Relaxed structures: Pt3Sn(111) on ZrO2(110) (polar orthorhombic hafnia structure)

The metal film is strained to fit the substrate, and the learned potential PET-MAD placed it. DFT then relaxed the substrate's upper half and the film's two nearest planes, with the rest of the film rigid.

The strained film alone (60 Pt and 20 Sn atoms), relaxed in r2SCAN+rVV10:
80
Lattice="0 -10.1686 0 14.6153 -5.0843 0 0 0 29.6416" pbc="T T F"
Sn 3.639 -9.673 17.187
Sn 9.496 -9.665 17.176
Sn 0.749 -4.58 17.178
Sn 6.564 -4.582 17.175
Sn 12.44 -4.582 17.183
Pt 11.024 -12.338 17.356
Pt 8.138 -12.089 17.353
Pt 13.985 -12.092 17.36
Pt 0.607 -9.63 17.365
Pt 6.43 -9.63 17.357
Pt 12.283 -9.635 17.358
Pt 8.107 -7.257 17.354
Pt 13.953 -7.261 17.357
Pt 2.255 -7.25 17.359
Pt 5.218 -6.993 17.35
Pt 11.066 -6.998 17.356
Pt 9.362 -4.551 17.353
Pt 3.511 -4.547 17.355
Pt 5.18 -2.169 17.357
Pt 2.294 -1.914 17.358
Sn 9.509 -13.053 19.506
Pt 12.503 -13.067 19.537
Pt 5.088 -10.568 19.545
Pt 10.927 -10.567 19.543
Pt 8.021 -10.45 19.541
Pt 2.18 -10.448 19.546
Pt 13.869 -10.447 19.541
Sn 0.745 -7.965 19.517
Pt 3.738 -7.986 19.537
Sn 6.588 -7.965 19.507
Pt 9.578 -7.982 19.54
Sn 12.433 -7.971 19.51
Pt 2.162 -5.476 19.544
Pt 8.006 -5.48 19.54
Pt 13.847 -5.479 19.536
Pt 5.101 -5.367 19.543
Pt 10.94 -5.363 19.544
Pt 0.807 -2.893 19.545
Sn 3.663 -2.886 19.511
Pt 6.656 -2.901 19.54
Pt 10.97 -13.907 21.757
Pt 13.893 -13.907 21.757
Pt 3.663 -11.365 21.757
Sn 6.585 -11.365 21.757
Pt 9.509 -11.365 21.757
Sn 12.432 -11.365 21.757
Pt 2.201 -8.822 21.757
Pt 5.124 -8.822 21.757
Pt 8.047 -8.822 21.757
Pt 10.97 -8.822 21.757
Pt 13.893 -8.822 21.757
Pt 0.739 -6.28 21.757
Sn 3.662 -6.28 21.757
Pt 6.586 -6.28 21.757
Sn 9.508 -6.28 21.757
Pt 12.432 -6.28 21.757
Pt 2.201 -3.738 21.757
Pt 5.124 -3.738 21.757
Pt 8.047 -3.738 21.757
Sn 0.739 -1.196 21.757
Pt 8.047 -12.212 24.072
Pt 10.97 -12.212 24.072
Pt 13.893 -12.212 24.072
Pt 0.739 -9.67 24.072
Sn 3.663 -9.67 24.072
Pt 6.586 -9.67 24.072
Sn 9.509 -9.67 24.072
Pt 12.432 -9.67 24.072
Pt 2.201 -7.128 24.072
Pt 5.124 -7.128 24.072
Pt 8.047 -7.128 24.072
Pt 10.97 -7.128 24.072
Pt 13.893 -7.128 24.072
Sn 0.739 -4.585 24.072
Pt 3.663 -4.585 24.072
Sn 6.585 -4.585 24.072
Pt 9.509 -4.585 24.072
Sn 12.432 -4.585 24.072
Pt 2.201 -2.043 24.072
Pt 5.124 -2.043 24.072

The substrate's slab alone (96 O and 48 Zr atoms), relaxed in r2SCAN+rVV10:
144
Lattice="0 -10.1686 0 14.6153 -5.0843 0 0 0 29.6416" pbc="T T F"
O 12.129 -14.046 5.5
O 7.721 -11.821 5.522
O 4.822 -8.962 5.5
O 12.129 -8.962 5.5
O 0.413 -6.737 5.522
O 7.721 -6.737 5.522
O 4.822 -3.877 5.5
O 0.413 -1.652 5.522
O 4.932 -11.414 5.686
O 12.239 -11.414 5.686
O 4.932 -6.329 5.686
O 12.239 -6.33 5.686
Zr 3.23 -10.152 5.941
Zr 10.538 -10.152 5.941
Zr 3.23 -5.068 5.941
Zr 10.538 -5.068 5.941
Zr 6.601 -10.244 5.969
Zr 13.908 -10.244 5.969
O 1.313 -9.323 6.035
O 8.621 -9.323 6.035
Zr 6.601 -5.159 5.969
Zr 13.908 -5.159 5.969
O 1.313 -4.239 6.035
O 8.621 -4.239 6.035
O 10.136 -11.974 6.818
O 2.828 -6.889 6.818
O 10.136 -6.889 6.818
O 2.828 -1.805 6.818
Zr 8.283 -12.688 7.267
Zr 12.113 -12.719 7.251
Zr 0.976 -7.603 7.267
Zr 4.805 -7.635 7.251
Zr 8.283 -7.603 7.267
Zr 12.113 -7.635 7.251
Zr 4.805 -2.55 7.251
Zr 0.976 -2.519 7.267
O 13.809 -13.982 7.598
O 6.502 -8.898 7.598
O 13.809 -8.898 7.598
O 6.502 -3.813 7.598
O 6.559 -11.421 7.718
O 13.867 -11.421 7.718
O 3.626 -9.427 7.717
O 10.934 -9.427 7.717
O 6.559 -6.337 7.718
O 13.867 -6.337 7.718
O 3.626 -4.343 7.717
O 10.934 -4.343 7.717
O 11.512 -11.998 9.13
O 1.343 -8.905 9.092
O 8.65 -8.905 9.092
O 4.204 -6.914 9.13
O 11.512 -6.914 9.13
O 1.343 -3.821 9.092
O 8.65 -3.821 9.092
O 4.204 -1.83 9.13
O 8.752 -11.44 9.201
O 1.444 -6.356 9.201
O 8.752 -6.356 9.201
O 1.444 -1.271 9.201
Zr 6.929 -10.147 9.422
Zr 14.237 -10.147 9.422
Zr 6.929 -5.062 9.422
Zr 14.237 -5.062 9.422
Zr 3.11 -10.186 9.591
Zr 10.418 -10.186 9.591
Zr 3.11 -5.102 9.591
Zr 10.418 -5.102 9.591
O 5.102 -9.458 10.001
O 12.409 -9.458 10.001
O 5.102 -4.373 10.001
O 12.409 -4.373 10.001
O 6.617 -12 10.467
O 13.925 -12 10.467
O 6.617 -6.916 10.467
O 13.925 -6.916 10.467
Zr 8.598 -12.728 10.867
Zr 1.291 -7.644 10.867
Zr 8.598 -7.644 10.867
Zr 1.291 -2.56 10.867
Zr 12.087 -12.687 11.035
Zr 4.779 -7.603 11.035
Zr 12.087 -7.603 11.035
Zr 4.779 -2.519 11.035
O 0.195 -9.456 11.326
O 7.503 -9.456 11.326
O 2.956 -8.897 11.256
O 10.264 -8.897 11.256
O 0.195 -4.372 11.326
O 7.503 -4.372 11.326
O 2.956 -3.813 11.256
O 10.264 -3.813 11.256
O 10.366 -11.447 11.364
O 3.058 -6.362 11.364
O 10.366 -6.362 11.364
O 3.058 -1.278 11.364
O 12.457 -13.961 12.739
O 8.086 -11.966 12.742
O 5.149 -8.876 12.739
O 12.457 -8.876 12.739
O 0.778 -6.882 12.742
O 8.086 -6.882 12.742
O 5.149 -3.792 12.739
O 0.778 -1.798 12.742
O 5.207 -11.438 12.859
O 12.514 -11.438 12.859
O 5.207 -6.353 12.859
O 12.514 -6.353 12.859
Zr 6.905 -10.176 13.206
Zr 14.213 -10.176 13.206
Zr 3.426 -10.143 13.191
Zr 10.734 -10.143 13.191
Zr 3.426 -5.059 13.191
Zr 6.905 -5.091 13.206
Zr 10.734 -5.059 13.191
Zr 14.213 -5.091 13.206
O 1.573 -9.429 13.638
O 8.881 -9.429 13.638
O 1.573 -4.345 13.638
O 8.881 -4.345 13.638
O 10.397 -11.861 14.424
O 3.09 -6.777 14.424
O 10.397 -6.777 14.424
O 3.09 -1.693 14.424
Zr 12.416 -12.783 14.488
Zr 8.48 -12.693 14.518
Zr 5.108 -7.699 14.488
Zr 12.416 -7.699 14.488
Zr 1.172 -7.609 14.518
Zr 8.48 -7.609 14.518
Zr 5.108 -2.614 14.488
Zr 1.172 -2.525 14.518
O 14.085 -13.954 14.771
O 6.778 -8.87 14.771
O 14.085 -8.87 14.771
O 6.778 -3.786 14.771
O 3.986 -9.275 14.935
O 11.294 -9.275 14.935
O 3.986 -4.191 14.935
O 11.294 -4.191 14.935
O 6.888 -11.502 14.958
O 14.195 -11.502 14.958
O 6.888 -6.418 14.958
O 14.195 -6.418 14.958

The strained film alone (60 Pt and 20 Sn atoms), relaxed in r2SCAN+rVV10:
80
Lattice="0 -10.1686 0 14.6153 -5.0843 0 0 0 29.6416" pbc="T T F"
Sn 3.413 -10.578 17.045
Sn 9.259 -10.578 17.045
Sn 0.489 -5.494 17.045
Sn 6.336 -5.494 17.045
Sn 12.182 -5.494 17.045
Pt 10.701 -13.129 17.228
Pt 13.659 -13.13 17.227
Pt 6.335 -10.557 17.224
Pt 12.181 -10.557 17.224
Pt 1.931 -8.044 17.228
Pt 4.889 -8.045 17.227
Pt 7.778 -8.044 17.228
Pt 10.736 -8.045 17.227
Pt 13.624 -8.044 17.228
Pt 3.412 -5.472 17.224
Pt 9.258 -5.472 17.224
Pt 1.966 -2.961 17.227
Pt 4.855 -2.96 17.228
Pt 7.813 -2.961 17.227
Pt 0.489 -0.388 17.224
Pt 12.181 -13.982 19.409
Pt 4.865 -11.421 19.409
Pt 7.807 -11.421 19.408
Pt 10.711 -11.421 19.409
Pt 13.653 -11.421 19.408
Sn 0.489 -8.886 19.378
Pt 3.412 -8.898 19.409
Sn 6.335 -8.886 19.378
Pt 9.258 -8.898 19.409
Sn 12.181 -8.886 19.378
Pt 1.942 -6.337 19.409
Pt 4.884 -6.336 19.408
Pt 7.788 -6.337 19.409
Pt 10.73 -6.336 19.408
Pt 13.634 -6.337 19.409
Pt 0.489 -3.814 19.409
Sn 3.412 -3.802 19.378
Pt 6.335 -3.814 19.409
Sn 9.258 -3.802 19.378
Pt 1.961 -1.252 19.408
Pt 13.645 -14.821 21.622
Sn 6.337 -12.279 21.623
Pt 9.26 -12.279 21.623
Sn 12.183 -12.279 21.623
Pt 1.952 -9.737 21.623
Pt 4.875 -9.737 21.622
Pt 7.798 -9.737 21.623
Pt 10.722 -9.737 21.622
Pt 13.645 -9.737 21.623
Pt 0.491 -7.195 21.623
Sn 3.414 -7.195 21.623
Pt 6.337 -7.195 21.623
Sn 9.26 -7.195 21.623
Pt 12.183 -7.195 21.623
Pt 1.952 -4.652 21.622
Pt 4.875 -4.652 21.623
Pt 7.799 -4.652 21.622
Pt 10.722 -4.652 21.623
Sn 0.491 -2.11 21.623
Pt 3.414 -2.11 21.623
Pt 10.722 -13.126 23.937
Pt 13.645 -13.126 23.938
Sn 3.414 -10.584 23.938
Pt 6.337 -10.584 23.938
Sn 9.26 -10.584 23.938
Pt 12.183 -10.584 23.938
Pt 1.952 -8.042 23.937
Pt 4.875 -8.042 23.938
Pt 7.798 -8.042 23.937
Pt 10.722 -8.042 23.938
Pt 13.645 -8.042 23.937
Sn 0.491 -5.5 23.938
Pt 3.414 -5.5 23.938
Sn 6.337 -5.5 23.938
Pt 9.26 -5.5 23.938
Sn 12.183 -5.5 23.938
Pt 1.952 -2.958 23.938
Pt 4.875 -2.958 23.937
Pt 7.798 -2.958 23.938
Pt 0.491 -0.415 23.938
